Relaxed crystal structures

Cs2PtBr6 (Fm-3m), relaxed in r2SCAN:
{"group": "Fm-3m", "cell": {"a": 10.805}, "sites": [["Cs", "8c", 0.25, 0.25, 0.25], ["Pt", "4a", 0, 0, 0], ["Br", "24e", 0.2308, 0, 0]]}

Cs2PtI6 (Fm-3m), relaxed in r2SCAN:
{"group": "Fm-3m", "cell": {"a": 11.566}, "sites": [["Cs", "8c", 0.25, 0.25, 0.25], ["Pt", "4a", 0, 0, 0], ["I", "24e", 0.2336, 0, 0]]}

Cs2TeI6 (Fm-3m), relaxed in r2SCAN:
{"group": "Fm-3m", "cell": {"a": 11.904}, "sites": [["Cs", "8c", 0.25, 0.25, 0.25], ["Te", "4a", 0, 0, 0], ["I", "24e", 0.2484, 0, 0]]}

Cs2ZrI6 (Fm-3m), relaxed in r2SCAN:
{"group": "Fm-3m", "cell": {"a": 11.828}, "sites": [["Cs", "8c", 0.25, 0.25, 0.25], ["Zr", "4a", 0, 0, 0], ["I", "24e", 0.2431, 0, 0]]}

Cs2CeI6 (Fm-3m), relaxed in r2SCAN:
{"group": "Fm-3m", "cell": {"a": 12.042}, "sites": [["Cs", "8c", 0.25, 0.25, 0.25], ["Ce", "4a", 0, 0, 0], ["I", "24e", 0.2508, 0, 0]]}

Cs6OI2 (Fm-3m), relaxed in r2SCAN:
{"group": "Fm-3m", "cell": {"a": 12.695}, "sites": [["I", "8c", 0.25, 0.25, 0.25], ["O", "4a", 0, 0, 0], ["Cs", "24e", 0.2282, 0, 0]]}

Cs3OI (Pm-3m), relaxed in r2SCAN:
{"group": "Pm-3m", "cell": {"a": 5.87}, "sites": [["O", "1a", 0, 0, 0], ["I", "1b", 0.5, 0.5, 0.5], ["Cs", "3d", 0.5, 0, 0]]}

Cs8O (Fm-3m), relaxed in r2SCAN:
{"group": "Fm-3m", "cell": {"a": 14.973}, "sites": [["Cs", "8c", 0.25, 0.25, 0.25], ["O", "4a", 0, 0, 0], ["Cs", "24e", 0.1978, 0, 0]]}
